Relaxed structures from a DFT study of B on S's site in free-standing monolayer 1T-SnS2

They can include metastable forms and reference structures, such as a clean host or a free molecule. Learned potentials proposed many of the starting structures, and made any amorphous part.

A slab (BS71Sn36, charge +1), relaxed in HSE06:
108
Lattice="21.9573 0 0 -10.9787 19.0156 0 0 0 19" pbc="T T F"
S 19.66 1.052 7.69
S 3.78 1.022 7.767
S 7.218 16.836 7.941
S 11.024 16.981 7.874
S 16.264 1.095 8.037
S 5.759 1.445 7.998
S 0.172 3.991 7.966
S 9.157 13.744 8.036
S 9.136 1.105 8.15
S 12.733 1.074 8.122
S 14.607 4.253 8.143
S -1.81 7.299 8.125
S -3.64 10.502 8.135
S 0.016 10.504 8.139
S 10.985 10.571 8.146
S -5.466 13.667 8.122
S -1.835 13.693 8.124
S 1.811 13.69 8.119
S 5.453 13.682 8.088
S 12.81 13.742 8.101
S -3.675 16.903 8.139
S -0.032 16.9 8.121
S 3.59 16.887 8.071
S 18.318 4.179 8.177
S 10.977 4.267 8.19
S 1.897 7.297 8.227
S 9.164 7.435 8.237
S 12.806 7.413 8.184
S 16.467 7.372 8.152
S 3.658 10.506 8.183
S 7.328 10.564 8.173
S 14.64 10.562 8.153
S -7.282 16.806 8.184
S 7.371 4.355 8.285
S 5.518 7.385 8.293
S 3.624 4.195 8.492
Sn 21.673 0.245 8.918
B 0.182 2.587 9.207
Sn 7.172 18.99 9.312
Sn 9.134 15.928 9.357
Sn 0.012 6.183 9.534
Sn 7.326 12.723 9.546
Sn 10.978 12.714 9.529
Sn 1.81 15.816 9.549
Sn 5.446 15.819 9.482
Sn 12.783 15.872 9.518
Sn 3.59 19.003 9.541
Sn 12.799 3.181 9.609
Sn 16.397 3.16 9.575
Sn 18.298 6.308 9.598
Sn 14.639 6.351 9.623
Sn -1.806 9.434 9.58
Sn -5.481 9.489 9.597
Sn 1.817 9.462 9.633
Sn 12.818 9.534 9.619
Sn 9.177 9.563 9.641
Sn -3.64 12.611 9.583
Sn 0 12.631 9.578
Sn 3.644 12.651 9.583
Sn 14.634 12.676 9.595
Sn -5.473 15.738 9.568
Sn -1.821 15.803 9.564
Sn -3.566 18.991 9.598
Sn 0 19.013 9.587
Sn 19.955 3.048 9.703
Sn 9.203 3.22 9.664
Sn 11.006 6.383 9.671
Sn 5.51 9.546 9.665
Sn 5.626 3.294 9.803
Sn 3.712 6.388 9.791
Sn 7.388 6.422 9.76
Sn -7.339 18.825 9.884
Sn 2.098 3.199 10.215
S 9.211 18.18 10.661
S 7.359 14.891 10.913
S 10.923 14.913 10.904
S 5.488 17.943 10.904
S -9.352 18.084 10.875
S 18.154 1.976 11.013
S 14.598 2.091 11.035
S -1.808 5.221 11.035
S -0.005 8.343 11.018
S -3.645 8.414 11.039
S -5.481 11.611 11.041
S -1.816 11.569 11.03
S 1.819 11.6 11.049
S 9.165 11.717 11.024
S 12.793 11.677 11.036
S -7.342 14.802 11.038
S -3.647 14.76 11.027
S -0.004 14.763 11.018
S 3.655 14.787 10.994
S -5.403 17.948 11.043
S -1.814 17.928 11.046
S 1.815 17.932 11.018
S 7.417 2.084 11.104
S 10.994 2.099 11.072
S 12.828 5.287 11.085
S 16.469 5.255 11.05
S 7.357 8.543 11.15
S 11.006 8.51 11.102
S 14.652 8.467 11.066
S 5.51 11.686 11.052
S 9.215 5.313 11.162
S 3.674 8.508 11.153
S 3.928 1.981 11.31
S 5.563 5.341 11.263
S 1.819 5.379 11.29

A slab (BS71Sn36, charge -1), relaxed in HSE06:
108
Lattice="21.9573 0 0 -10.9787 19.0156 0 0 0 19" pbc="T T F"
S 19.669 0.796 7.653
S 1.92 1.089 8.137
S 0.073 4.279 8.138
S 3.904 4.365 8.074
S 5.609 1.087 8.267
S 7.414 4.241 8.331
S 18.235 4.246 8.317
S -1.874 7.404 8.324
S 1.917 7.482 8.263
S 5.55 7.47 8.331
S 10.967 16.837 8.317
S -7.331 16.859 8.328
S 12.783 1.049 8.428
S 16.317 1.032 8.387
S 9.159 1.068 8.388
S 11.004 4.234 8.412
S 14.615 4.201 8.407
S 9.204 7.428 8.397
S 12.803 7.408 8.415
S 16.462 7.411 8.381
S -3.671 10.544 8.391
S -0.006 10.571 8.369
S 3.675 10.567 8.387
S 7.34 10.584 8.413
S 10.986 10.556 8.417
S 14.636 10.564 8.407
S -5.512 13.734 8.393
S -1.828 13.734 8.4
S 1.796 13.73 8.416
S 5.471 13.716 8.429
S 9.116 13.728 8.411
S 12.82 13.721 8.385
S 7.223 16.786 8.388
S -3.657 16.894 8.372
S -0.021 16.874 8.417
S 3.608 16.873 8.435
B 20.698 1.387 8.892
Sn 2.067 3.305 9.251
Sn 3.704 0.056 9.66
Sn 5.572 3.191 9.712
Sn 20.004 3.307 9.739
Sn 0.071 6.345 9.655
Sn 3.72 6.399 9.71
Sn 11.046 18.844 9.729
Sn 7.333 0.006 9.806
Sn 16.407 3.132 9.847
Sn 9.173 3.176 9.848
Sn 7.358 6.362 9.815
Sn 18.28 6.356 9.797
Sn -1.819 9.495 9.813
Sn 1.841 9.515 9.803
Sn 5.508 9.526 9.847
Sn 9.088 15.816 9.85
Sn 12.816 15.823 9.801
Sn -5.493 15.861 9.817
Sn 7.184 18.938 9.816
Sn 12.791 3.16 9.883
Sn 10.995 6.346 9.872
Sn 14.639 6.334 9.864
Sn -5.49 9.51 9.851
Sn 9.164 9.52 9.873
Sn 12.815 9.512 9.872
Sn -7.318 12.675 9.853
Sn -3.665 12.673 9.85
Sn -0.015 12.665 9.853
Sn 3.641 12.66 9.874
Sn 7.303 12.668 9.885
Sn 10.975 12.682 9.868
Sn -1.847 15.838 9.854
Sn 1.794 15.825 9.88
Sn 5.433 15.801 9.89
Sn -0.024 19.007 9.874
Sn 3.591 18.99 9.889
S 3.585 2.238 11.031
S 1.902 5.155 11.029
S 18.243 2.086 11.23
S -1.765 5.241 11.215
S 5.472 5.273 11.184
S 0.026 8.411 11.218
S 9.102 17.933 11.226
S -9.153 18.038 11.215
S -5.51 18.001 11.222
S 7.293 2.133 11.254
S 10.954 2.131 11.333
S 14.597 2.109 11.336
S 9.165 5.285 11.302
S 12.803 5.278 11.328
S 16.517 5.258 11.281
S -3.635 8.423 11.278
S 3.663 8.419 11.251
S 7.329 8.464 11.302
S 10.991 8.459 11.326
S 14.655 8.467 11.317
S -5.503 11.612 11.311
S -1.821 11.582 11.296
S 1.799 11.577 11.304
S 5.493 11.591 11.334
S 9.142 11.619 11.331
S 12.831 11.627 11.319
S -7.331 14.824 11.282
S -3.687 14.815 11.298
S -0.034 14.769 11.323
S 3.62 14.772 11.347
S 7.295 14.76 11.338
S 10.982 14.846 11.285
S 1.795 17.933 11.347
S 5.415 17.917 11.336
S -1.882 17.953 11.306

A slab (BS71Sn36, charge -1), relaxed in HSE06:
108
Lattice="21.9573 0 0 -10.9787 19.0156 0 0 0 19" pbc="T T F"
S 2.017 0.711 7.799
S -0.204 4.563 7.784
S 3.585 4.18 7.872
S 5.595 1.001 7.98
S 7.294 4.203 8.033
S 5.46 7.385 8.029
S 1.838 7.514 7.971
S 9.205 1.043 8.089
S 12.864 1.071 8.15
S 20.306 1.166 8.109
S 10.978 4.224 8.123
S 9.138 7.39 8.102
S -1.952 7.504 8.129
S -0.013 10.62 8.1
S 3.68 10.621 8.085
S 7.319 10.567 8.126
S -1.816 13.743 8.14
S 1.863 13.769 8.124
S -7.286 16.745 8.145
S -3.62 16.864 8.11
S 0.046 16.914 8.127
S 3.717 16.935 8.148
S 16.542 1.124 8.208
S 14.658 4.246 8.205
S 12.8 7.396 8.172
S 16.437 7.41 8.203
S -3.683 10.599 8.165
S 10.974 10.56 8.177
S 14.626 10.561 8.186
S -5.473 13.7 8.173
S 9.178 13.742 8.214
S 12.806 13.703 8.214
S 5.532 13.774 8.152
S 7.415 16.93 8.209
S 18.351 4.244 8.356
S 11.022 16.935 8.362
Sn 1.522 3.001 8.944
B -0.462 1.854 9.412
Sn 5.362 3.117 9.404
Sn 3.553 6.255 9.396
Sn 0.008 6.384 9.371
Sn -7.273 19.002 9.386
Sn 9.097 3.157 9.527
Sn 7.251 6.299 9.482
Sn 1.841 9.53 9.505
Sn 5.454 9.469 9.524
Sn -3.635 19.014 9.516
Sn 11.012 0.012 9.574
Sn 14.706 0.024 9.611
Sn 18.459 0.089 9.608
Sn 12.792 3.175 9.603
Sn 10.937 6.325 9.577
Sn -5.502 9.532 9.637
Sn -1.829 9.548 9.585
Sn 9.117 9.479 9.58
Sn 12.785 9.495 9.632
Sn -7.304 12.656 9.645
Sn -3.646 12.685 9.614
Sn 0.026 12.699 9.567
Sn 3.687 12.701 9.572
Sn 7.317 12.661 9.608
Sn -5.454 15.828 9.599
Sn -1.798 15.858 9.573
Sn 1.873 15.871 9.582
Sn 5.545 15.893 9.613
Sn 16.458 3.199 9.711
Sn 14.611 6.35 9.657
Sn -3.692 6.428 9.682
Sn 10.975 12.65 9.667
Sn -9.089 15.776 9.697
Sn 9.17 15.825 9.72
Sn -1.906 3.431 10.022
Sn -10.784 18.829 10.012
S 3.48 2.088 10.74
S 1.714 5.138 10.73
S 7.243 2.121 10.929
S 5.383 5.224 10.863
S 3.625 8.38 10.922
S 0.03 8.451 10.937
S 10.939 2.122 11.015
S 9.075 5.264 10.976
S 7.265 8.396 10.976
S 10.931 8.423 11.048
S -1.8 11.644 11.045
S 1.852 11.628 10.999
S 5.475 11.58 11.016
S 0.033 14.807 11.024
S 3.691 14.81 11.034
S -5.471 17.985 10.951
S -1.809 17.974 11.005
S 1.864 17.977 11.034
S 5.566 18.004 11.041
S 14.599 2.128 11.088
S 12.753 5.282 11.061
S 16.431 5.336 11.138
S -3.683 8.535 11.1
S 14.61 8.465 11.091
S -5.479 11.624 11.093
S 9.12 11.571 11.068
S 12.806 11.586 11.098
S -7.258 14.728 11.113
S 7.31 14.749 11.093
S 11.005 14.732 11.15
S -3.621 14.8 11.052
S 18.217 2.118 11.215
S -1.812 5.578 11.185
S -8.89 17.833 11.194
S 9.113 17.89 11.216

A slab (BS71Sn36, charge -1), relaxed in HSE06:
108
Lattice="21.9573 0 0 -10.9787 19.0156 0 0 0 19" pbc="T T F"
S 0.305 3.953 7.14
S 19.862 0.946 8.206
S 3.668 0.948 8.446
S 18.146 4.322 8.547
S 16.33 1.059 8.574
S 5.656 1.386 8.617
S 11.044 16.669 8.606
S 7.269 16.781 8.583
S 12.744 1.062 8.725
S 14.567 4.247 8.726
B -0.021 4.345 8.717
S -1.864 7.421 8.716
S 3.612 16.866 8.692
S 9.116 1.081 8.778
S 10.959 4.248 8.828
S 1.922 7.417 8.818
S 16.441 7.406 8.793
S -3.667 10.549 8.8
S 0.009 10.556 8.784
S 3.68 10.552 8.847
S 9.152 13.646 8.785
S -5.484 13.661 8.835
S -1.845 13.71 8.791
S 1.82 13.706 8.775
S 5.478 13.673 8.773
S -3.7 16.883 8.808
S -0.033 16.892 8.756
S 3.742 4.318 8.913
S 7.36 4.318 8.906
S 5.528 7.414 8.939
S 9.155 7.411 8.917
S 12.786 7.4 8.859
S 7.33 10.538 8.883
S 10.979 10.529 8.889
S 14.626 10.54 8.87
S 12.819 13.653 8.874
S -7.324 16.757 8.928
Sn 21.914 0.047 9.56
Sn 20.06 3.166 9.705
Sn 7.306 19.006 9.865
Sn 16.458 3.163 10.065
Sn 5.486 15.836 10.127
Sn 9.15 15.852 10.083
Sn 3.652 19.005 10.112
Sn 12.813 3.165 10.215
Sn -0.011 6.194 10.166
Sn -3.63 6.325 10.192
Sn 14.65 6.323 10.249
Sn -1.82 9.445 10.213
Sn -0.001 12.644 10.233
Sn -1.83 15.813 10.219
Sn 1.826 15.828 10.188
Sn -3.61 18.987 10.235
Sn 0.006 19.007 10.2
Sn 1.89 3.209 10.316
Sn 9.167 3.196 10.289
Sn 10.991 6.34 10.335
Sn 1.817 9.47 10.26
Sn 5.494 9.526 10.347
Sn 12.816 9.487 10.343
Sn 16.479 9.475 10.278
Sn -3.651 12.617 10.264
Sn 14.639 12.628 10.339
Sn 3.653 12.663 10.252
Sn 7.322 12.682 10.268
Sn 10.976 12.652 10.307
Sn -5.504 15.738 10.282
Sn 12.789 15.781 10.313
Sn 5.523 3.277 10.379
Sn 3.65 6.386 10.375
Sn 7.344 6.379 10.401
Sn 9.159 9.512 10.362
Sn -7.424 18.841 10.65
S 18.376 2.083 11.341
S 9.223 18.089 11.285
S 5.546 17.99 11.483
S 14.676 2.087 11.583
S 16.475 5.214 11.611
S -1.899 5.259 11.602
S -0.013 8.372 11.637
S 3.669 14.815 11.641
S 7.337 14.859 11.613
S 1.85 17.955 11.618
S 7.359 2.076 11.705
S 11 2.082 11.68
S 12.832 5.244 11.717
S -3.662 8.426 11.686
S 14.653 8.41 11.748
S -5.467 11.579 11.749
S -1.814 11.584 11.688
S 1.819 11.618 11.701
S 5.495 11.671 11.747
S -3.638 14.767 11.708
S 0.005 14.785 11.665
S 10.909 14.797 11.69
S -1.811 17.941 11.673
S -5.406 17.955 11.713
S 3.764 2.071 11.803
S 1.863 5.334 11.803
S 9.192 5.269 11.805
S 10.995 8.439 11.805
S 3.666 8.506 11.795
S 7.338 8.488 11.835
S 9.142 11.642 11.771
S 12.798 11.593 11.791
S -7.305 14.713 11.791
S -9.218 17.818 11.821
S 5.528 5.315 11.86

A slab (BS71Sn36, charge +2, net moment 1 μB), relaxed in r2SCAN+rVV10:
108
Lattice="21.931 0 0 -10.9655 18.9928 0 0 0 19" pbc="T T F"
S 19.756 0.944 7.628
S 3.682 1.065 7.841
S 18.135 4.283 7.821
S 16.272 1.047 7.919
S 0.109 3.606 7.877
S 7.233 16.785 7.934
S 11.022 16.903 7.929
S 5.689 1.422 8.016
S 14.546 4.251 8.019
S 3.592 16.844 8.046
S 9.099 1.095 8.141
S 12.711 1.061 8.065
S 10.946 4.259 8.142
S -1.735 7.325 8.111
S 12.775 7.415 8.128
S 16.435 7.413 8.051
S -3.637 10.518 8.126
S 10.966 10.558 8.147
S 14.617 10.565 8.141
S -1.836 13.684 8.147
S 1.806 13.669 8.137
S 5.449 13.655 8.1
S 9.147 13.706 8.062
S 12.795 13.714 8.129
S -0.041 16.871 8.119
S 9.141 7.427 8.22
S 0.026 10.496 8.181
S 3.648 10.489 8.209
S 7.313 10.545 8.184
S -5.471 13.672 8.154
S -3.688 16.883 8.172
S 7.354 4.346 8.271
S 1.854 7.277 8.295
S 5.496 7.386 8.307
S -7.287 16.809 8.251
S 3.63 4.235 8.489
Sn 21.732 0.102 9.113
Sn 19.882 3.056 9.054
B 0.416 2.329 9.16
Sn 7.165 18.945 9.277
Sn 16.366 3.153 9.395
Sn 18.266 6.312 9.445
Sn 9.112 15.858 9.417
Sn 14.62 6.34 9.536
Sn 5.438 15.798 9.496
Sn 3.589 18.976 9.484
Sn 12.786 3.174 9.552
Sn 10.996 6.365 9.646
Sn -1.833 9.475 9.599
Sn 12.802 9.511 9.615
Sn 16.447 9.481 9.581
Sn -3.647 12.616 9.618
Sn -0.004 12.64 9.625
Sn 14.616 12.648 9.634
Sn 3.643 12.65 9.619
Sn 7.313 12.689 9.582
Sn 10.964 12.674 9.576
Sn -5.468 15.726 9.638
Sn -1.821 15.794 9.603
Sn 1.807 15.806 9.565
Sn 12.768 15.804 9.583
Sn -3.569 18.965 9.642
Sn 0 18.988 9.578
Sn 9.202 3.209 9.655
Sn 0.011 6.374 9.737
Sn 1.832 9.497 9.699
Sn 5.512 9.536 9.702
Sn 9.168 9.539 9.66
Sn 5.649 3.286 9.817
Sn 3.73 6.388 9.841
Sn 7.388 6.41 9.768
Sn -7.345 18.797 9.955
Sn 2.168 3.181 10.217
S 18.29 2.08 10.747
S 9.138 18.107 10.736
S -1.786 4.996 10.771
S 16.493 5.218 10.916
S 5.482 17.955 10.897
S 14.644 2.1 10.954
S 12.845 5.268 11.044
S -3.634 8.346 11.01
S 14.647 8.417 11.047
S 3.653 14.789 11.034
S 7.327 14.859 10.967
S 10.905 14.862 10.985
S 1.83 17.932 11.018
S -9.374 18.06 10.971
S 7.429 2.084 11.141
S 11.012 2.099 11.063
S 11.003 8.473 11.114
S -5.471 11.572 11.08
S -1.828 11.568 11.085
S 1.819 11.613 11.121
S 12.783 11.631 11.082
S 5.496 11.667 11.106
S 9.148 11.68 11.077
S -3.639 14.744 11.095
S -7.337 14.77 11.114
S 0.001 14.763 11.071
S -5.405 17.926 11.128
S -1.801 17.916 11.087
S 9.219 5.294 11.169
S -0.033 8.422 11.157
S 3.661 8.496 11.219
S 7.351 8.516 11.189
S 1.797 5.333 11.338
S 5.569 5.322 11.303
S 3.951 1.994 11.372

A slab (BS71Sn36, charge +2, net moment 1 μB), relaxed in rev-vdW-DF2:
108
Lattice="22.0974 0 0 -11.0487 19.1369 0 0 0 19" pbc="T T F"
S 19.86 0.964 7.609
S 3.719 1.079 7.819
S 0.18 3.638 7.755
S 16.386 1.059 7.929
S 18.346 4.284 7.871
S 7.273 16.911 7.915
S 11.097 17.009 7.872
S 5.735 1.448 7.993
S 14.678 4.281 8.024
S 16.574 7.457 8.045
S 9.211 13.805 8.032
S 3.614 16.979 8.046
S 9.167 1.11 8.135
S 12.807 1.071 8.068
S 11.037 4.291 8.135
S -1.744 7.387 8.107
S 12.88 7.467 8.115
S -3.663 10.602 8.108
S 11.051 10.635 8.123
S 14.734 10.642 8.118
S -5.51 13.782 8.127
S -1.848 13.796 8.134
S 1.819 13.781 8.129
S 5.485 13.76 8.086
S 12.893 13.818 8.093
S -0.041 17.007 8.117
S 9.214 7.484 8.203
S 0.028 10.585 8.168
S 3.677 10.576 8.193
S 7.369 10.626 8.165
S -7.341 16.955 8.224
S -3.715 17.017 8.158
S 7.409 4.383 8.26
S 1.871 7.345 8.278
S 5.542 7.446 8.287
S 3.635 4.26 8.477
Sn 21.889 0.107 9.036
B 0.372 2.42 9.062
Sn 20.058 3.03 9.184
Sn 7.214 19.081 9.29
Sn 16.501 3.172 9.435
Sn 9.179 15.979 9.399
Sn 18.416 6.358 9.471
Sn 5.477 15.917 9.506
Sn 3.614 19.123 9.513
Sn 11.046 0.002 9.598
Sn 12.885 3.2 9.571
Sn 14.738 6.388 9.55
Sn -1.846 9.557 9.605
Sn 12.902 9.585 9.612
Sn 16.576 9.555 9.582
Sn -3.676 12.72 9.617
Sn -0.004 12.743 9.633
Sn 14.726 12.749 9.622
Sn 3.672 12.75 9.628
Sn 7.37 12.787 9.581
Sn 11.048 12.771 9.563
Sn -5.514 15.853 9.632
Sn -1.838 15.92 9.613
Sn 1.82 15.93 9.583
Sn 12.859 15.93 9.559
Sn 9.268 3.238 9.665
Sn 11.083 6.416 9.653
Sn 1.851 9.578 9.703
Sn 5.557 9.611 9.704
Sn 9.241 9.614 9.659
Sn -3.599 19.115 9.653
Sn 5.681 3.316 9.825
Sn 0.018 6.448 9.751
Sn 3.762 6.438 9.836
Sn 7.447 6.462 9.771
Sn -7.41 18.947 9.968
Sn 2.144 3.213 10.224
S 9.231 18.255 10.727
S 18.392 2.064 10.836
S -1.779 5.066 10.836
S 5.526 18.082 10.935
S 14.748 2.12 11.003
S 16.626 5.263 10.961
S -3.659 8.421 11.039
S 7.392 14.974 10.984
S 10.986 14.977 10.986
S -9.469 18.202 10.963
S 11.089 2.121 11.099
S 12.946 5.313 11.076
S 11.091 8.543 11.134
S 14.762 8.488 11.07
S -5.515 11.668 11.094
S -1.845 11.663 11.109
S 1.834 11.705 11.147
S 12.881 11.725 11.091
S 5.542 11.757 11.129
S 9.222 11.771 11.091
S -7.4 14.89 11.118
S -3.674 14.861 11.116
S -0.004 14.878 11.103
S 3.68 14.9 11.066
S -1.823 18.057 11.12
S 1.839 18.07 11.06
S 7.477 2.107 11.17
S 9.29 5.34 11.195
S -0.029 8.503 11.186
S 3.692 8.562 11.238
S 7.409 8.584 11.209
S -5.455 18.065 11.152
S 5.61 5.367 11.325
S 3.961 2.013 11.391
S 1.811 5.39 11.365

A slab (BS71Sn36, charge +1), relaxed in rev-vdW-DF2:
108
Lattice="22.0974 0 0 -11.0487 19.1369 0 0 0 19" pbc="T T F"
S 19.796 1.059 7.636
S 3.761 1.063 7.76
S 11.104 17.065 7.802
S 5.771 1.446 7.949
S 0.229 3.998 7.897
S 7.263 16.943 7.873
S 12.81 1.078 8.05
S 16.371 1.098 7.964
S 5.487 13.77 8.021
S 9.216 13.833 7.966
S 12.896 13.84 8.031
S 3.611 16.999 8.005
S 9.18 1.113 8.088
S 18.458 4.202 8.105
S 11.044 4.293 8.11
S 14.706 4.281 8.058
S -1.809 7.349 8.06
S 16.578 7.422 8.071
S 12.889 7.463 8.1
S -3.662 10.579 8.062
S 0.021 10.577 8.075
S 3.683 10.576 8.117
S 7.374 10.634 8.102
S 11.056 10.644 8.069
S 14.737 10.638 8.077
S -5.501 13.775 8.064
S -1.846 13.789 8.063
S 1.822 13.783 8.055
S -3.703 17.012 8.092
S -0.037 17.011 8.062
S 7.409 4.382 8.222
S 1.914 7.343 8.173
S 5.551 7.432 8.231
S 9.218 7.484 8.161
S -7.323 16.959 8.155
S 3.622 4.208 8.47
Sn 21.85 0.239 8.879
B 0.191 2.639 9.129
Sn 9.193 16.029 9.325
Sn 7.221 19.107 9.28
Sn 5.481 15.921 9.449
Sn 16.505 3.18 9.527
Sn 0.019 6.257 9.54
Sn -1.819 9.504 9.543
Sn 0 12.717 9.549
Sn 7.375 12.805 9.512
Sn 11.05 12.797 9.492
Sn -1.834 15.908 9.545
Sn 1.822 15.922 9.522
Sn 12.858 15.977 9.488
Sn 3.613 19.126 9.507
Sn 11.045 0.001 9.557
Sn 9.26 3.241 9.625
Sn 12.881 3.203 9.561
Sn 18.418 6.349 9.555
Sn 11.077 6.424 9.622
Sn 14.735 6.393 9.571
Sn 1.835 9.529 9.604
Sn -5.516 9.554 9.553
Sn 5.549 9.609 9.633
Sn 9.238 9.625 9.601
Sn 12.901 9.597 9.572
Sn -3.665 12.699 9.553
Sn 3.668 12.736 9.553
Sn -7.37 12.764 9.561
Sn -5.509 15.85 9.563
Sn -3.6 19.113 9.59
Sn 20.081 3.047 9.676
Sn 7.437 6.464 9.727
Sn 5.664 3.318 9.795
Sn 3.743 6.426 9.777
Sn -7.398 18.958 9.922
Sn 2.101 3.21 10.252
S 9.281 18.303 10.654
S 7.409 14.99 10.915
S 10.989 15.003 10.91
S 5.524 18.057 10.906
S -9.456 18.216 10.892
S 18.256 1.981 11.014
S 14.694 2.111 11.025
S -1.82 5.255 11.034
S 16.575 5.288 11.036
S -0.007 8.412 11.034
S -3.671 8.471 11.031
S -1.829 11.644 11.033
S -5.519 11.687 11.039
S 9.225 11.791 11.022
S 12.875 11.75 11.03
S -7.401 14.903 11.048
S -3.667 14.85 11.045
S -0.002 14.859 11.027
S 3.679 14.884 10.998
S 1.827 18.051 11.022
S 7.477 2.104 11.122
S 11.069 2.117 11.067
S 12.914 5.322 11.068
S 14.746 8.521 11.052
S 7.41 8.602 11.149
S 11.08 8.564 11.09
S 1.833 11.679 11.055
S 5.548 11.766 11.054
S -5.439 18.049 11.088
S -1.825 18.046 11.06
S 9.282 5.347 11.155
S 3.703 8.57 11.161
S 1.828 5.436 11.321
S 5.613 5.383 11.283
S 3.98 1.987 11.364

A slab (BS71Sn36, net moment 1 μB), relaxed in rev-vdW-DF2:
108
Lattice="22.0974 0 0 -11.0487 19.1369 0 0 0 19" pbc="T T F"
S 20.159 0.578 7.73
S 3.882 4.42 7.651
S 0.049 4.631 7.666
S 1.105 1.408 7.799
S 5.542 1.07 7.904
S 18.509 4.217 7.948
S 7.44 4.276 7.919
S 5.597 7.54 7.946
S 1.915 7.617 7.906
S 12.908 1.047 8.021
S 16.579 1.003 8.018
S 9.22 1.062 7.984
S 14.792 4.235 8.002
S 11.101 4.256 8.001
S 12.927 7.449 8.047
S 16.6 7.448 8.012
S 9.265 7.472 8.024
S -1.876 7.57 7.951
S -0.002 10.699 8.037
S -3.723 16.997 8.037
S -0.004 17.002 8.047
S 11.074 10.638 8.133
S 14.738 10.642 8.102
S -3.697 10.681 8.059
S 3.722 10.699 8.058
S 7.407 10.662 8.096
S -5.56 13.837 8.116
S -1.854 13.844 8.072
S 1.848 13.837 8.088
S 5.538 13.811 8.143
S -7.472 16.897 8.125
S 3.693 16.974 8.089
S 9.23 13.81 8.21
S 12.864 13.823 8.218
S 7.372 16.878 8.188
S 11.038 17.071 8.461
B -0.557 1.344 8.651
Sn 1.963 3.499 8.864
Sn 5.554 3.204 9.314
Sn 0.034 6.516 9.326
Sn 3.737 6.481 9.341
Sn 7.357 0.021 9.445
Sn -1.699 3.283 9.36
Sn -3.634 6.382 9.445
Sn 7.403 6.385 9.444
Sn 3.662 -0.001 9.505
Sn 11.049 0.007 9.505
Sn 16.644 3.147 9.464
Sn 9.233 3.194 9.456
Sn 12.932 3.177 9.491
Sn 11.088 6.365 9.508
Sn 14.78 6.353 9.5
Sn -5.5 9.563 9.545
Sn -1.842 9.622 9.511
Sn 1.868 9.637 9.496
Sn 5.551 9.59 9.535
Sn -1.857 15.973 9.537
Sn 3.684 19.125 9.527
Sn 7.359 19.088 9.53
Sn 9.234 9.548 9.577
Sn 12.919 9.541 9.583
Sn 7.362 12.724 9.643
Sn 14.739 12.738 9.632
Sn -3.693 12.785 9.573
Sn -0.005 12.793 9.553
Sn 3.688 12.773 9.592
Sn 5.505 15.921 9.643
Sn -5.546 15.964 9.577
Sn 1.831 15.96 9.56
Sn 11.058 12.712 9.698
Sn 9.168 15.845 9.767
Sn 12.882 15.887 9.777
Sn 10.964 18.891 10.285
S 3.471 2.343 10.661
S 1.854 5.272 10.703
S 5.491 5.3 10.828
S 18.534 2.111 10.893
S 7.317 2.164 10.897
S -1.719 5.337 10.877
S 16.667 5.278 10.941
S 0.03 8.521 10.942
S 11.051 2.144 10.97
S 14.779 2.137 10.976
S 9.218 5.299 10.956
S 12.934 5.291 10.983
S -3.639 8.474 10.987
S 3.692 8.474 10.96
S 7.369 8.46 11.003
S 11.076 8.451 11.043
S 14.783 8.456 11.025
S -1.836 11.71 11.037
S 1.832 11.701 11.043
S -0.02 14.911 11.041
S -1.875 18.119 10.981
S 1.826 18.097 11.019
S -5.525 18.153 10.984
S 5.508 11.646 11.088
S 9.199 11.62 11.126
S 12.933 11.628 11.128
S -5.498 11.667 11.073
S -3.69 14.929 11.05
S 3.646 14.887 11.094
S 5.499 18.098 11.053
S 7.307 14.786 11.183
S -7.315 14.853 11.151
S 11.035 14.799 11.251
S 8.933 17.907 11.337
S -9.07 18.013 11.349
